Relaxed structures from a DFT study of the gas-phase reaction Al(CH3CH(CH3)O)(CH3)2 + Si(OCH3)(OSiH3)3 → Al(CH3O)(CH3)2 + Si(OSiH3)3(OCH(CH3)2); second reactant: a molecular model of a methoxy group, surface modeled: silica

They can include metastable forms and fragments. Learned potentials proposed many of the starting structures.

A free molecule (3 C, 16 H, 4 O and 4 Si atoms, singlet), relaxed in ωB97X-D3(BJ):
27
pbc="F F F"
C 1.37 2.762 0.075
H 0.515 3.389 -0.219
H 2.283 3.18 -0.376
H 1.469 2.803 1.171
C 1.157 1.327 -0.379
H 1.049 1.306 -1.479
C 2.301 0.404 0.025
H 3.252 0.762 -0.4
H 2.134 -0.623 -0.335
H 2.398 0.375 1.122
O -0.078 0.874 0.193
Si -0.854 -0.497 -0.205
O -0.712 -0.793 -1.793
Si -0.16 -2.069 -2.672
H -0.941 -3.293 -2.368
H -0.308 -1.722 -4.106
H 1.275 -2.313 -2.37
O -2.399 -0.277 0.228
Si -3.243 1.046 0.726
H -4.671 0.654 0.808
H -3.088 2.16 -0.244
H -2.771 1.485 2.063
O -0.257 -1.8 0.566
Si 0.007 -2.193 2.14
H -0.78 -1.3 3.03
H -0.4 -3.602 2.352
H 1.452 -2.045 2.45

The products' complex (1 Al, 6 C, 25 H, 5 O and 4 Si atoms, singlet), relaxed in ωB97X-D3(BJ):
41
pbc="F F F"
Al -1.04 1.025 -0.894
C -0.62 2.934 -1.093
H -1.52 3.544 -0.896
H 0.148 3.278 -0.379
H -0.279 3.205 -2.107
C -1.688 0.016 -2.445
H -2.737 0.266 -2.683
H -1.104 0.229 -3.358
H -1.653 -1.075 -2.276
C 2.893 1.016 -0.61
H 2.582 1.896 -0.027
H 3.344 0.278 0.068
H 3.657 1.334 -1.335
C 1.707 0.429 -1.353
H 1.286 1.205 -2.012
C 2.01 -0.805 -2.184
H 2.477 -1.594 -1.579
H 1.087 -1.197 -2.634
H 2.703 -0.535 -2.995
O 0.614 0.154 -0.409
C -3.045 1.203 0.956
H -3.723 1.218 0.081
H -2.917 2.245 1.305
H -3.551 0.638 1.757
O -1.804 0.608 0.649
Si 0.632 -0.875 0.921
O 0.568 0.003 2.259
Si -0.235 1.276 2.936
H -0.275 2.447 2.03
H 0.578 1.642 4.127
H -1.585 0.896 3.404
O 2.038 -1.677 0.888
Si 2.414 -3.274 1.056
H 3.878 -3.358 1.27
H 1.695 -3.856 2.215
H 2.05 -4.008 -0.182
O -0.549 -1.949 0.745
Si -2.158 -2.104 1.107
H -2.512 -1.397 2.357
H -3.03 -1.721 -0.024
H -2.337 -3.562 1.343

An intermediate (1 Al, 6 C, 25 H, 5 O and 4 Si atoms, singlet), relaxed in ωB97X-D3(BJ):
41
pbc="F F F"
Al -0.925 1.202 -1.182
C -0.542 3.112 -1.039
H -1.47 3.706 -0.963
H 0.06 3.338 -0.142
H 0.006 3.501 -1.913
C -1.772 0.431 -2.763
H -2.82 0.774 -2.839
H -1.278 0.739 -3.701
H -1.799 -0.671 -2.745
C 1.395 -1.665 -1.828
H 1.141 -2.379 -1.031
H 0.561 -1.624 -2.545
H 2.289 -2.039 -2.351
C 1.668 -0.288 -1.246
H 2.477 -0.343 -0.509
C 1.99 0.765 -2.294
H 1.181 0.847 -3.039
H 2.147 1.748 -1.828
H 2.909 0.486 -2.831
O 0.487 0.155 -0.521
C -2.505 1.213 1.239
H -3.456 1.317 0.694
H -2.131 2.203 1.536
H -2.677 0.615 2.145
O -1.565 0.551 0.4
Si 0.006 -0.285 1.092
O 0.051 0.881 2.25
Si 1.3 1.226 3.268
H 1.627 0.083 4.158
H 0.85 2.366 4.108
H 2.511 1.636 2.514
O 1.504 -0.975 1.459
Si 1.831 -2.432 2.13
H 3.29 -2.469 2.412
H 1.091 -2.648 3.399
H 1.511 -3.543 1.192
O -0.866 -1.664 1.333
Si -2.213 -2.302 0.648
H -2.293 -3.719 1.079
H -3.446 -1.6 1.087
H -2.123 -2.25 -0.833

The reactants' complex (1 Al, 6 C, 25 H, 5 O and 4 Si atoms, singlet), relaxed in ωB97X-D3(BJ):
41
pbc="F F F"
Al 1.015 0.944 -0.106
C 1.141 1.903 1.604
H 1.033 2.993 1.475
H 0.363 1.585 2.319
H 2.119 1.746 2.096
C 2.417 1.243 -1.451
H 3.438 1.251 -1.031
H 2.394 0.487 -2.255
H 2.283 2.226 -1.936
C -1.189 2.973 -0.877
H -1.841 3.694 -1.394
H -1.437 2.981 0.193
H -0.149 3.327 -0.992
C -1.349 1.571 -1.469
H -2.414 1.282 -1.391
C -0.96 1.565 -2.947
H 0.1 1.837 -3.069
H -1.569 2.291 -3.509
H -1.111 0.574 -3.396
O -0.601 0.615 -0.73
C 2.554 -1.188 1.05
H 2.843 -2.22 0.815
H 2.518 -1.044 2.138
H 3.272 -0.488 0.605
O 1.261 -0.906 0.472
Si -0.079 -1.863 0.828
O 0.501 -3.057 1.752
Si 0.159 -3.582 3.278
H 0.582 -2.557 4.265
H 0.927 -4.83 3.496
H -1.293 -3.845 3.42
O -0.671 -2.46 -0.531
Si -0.907 -2.098 -2.123
H -2.141 -1.306 -2.307
H 0.28 -1.416 -2.684
H -1.078 -3.406 -2.807
O -1.133 -1.018 1.694
Si -2.499 -0.128 1.405
H -2.232 1.317 1.541
H -3.457 -0.527 2.469
H -3.09 -0.463 0.091
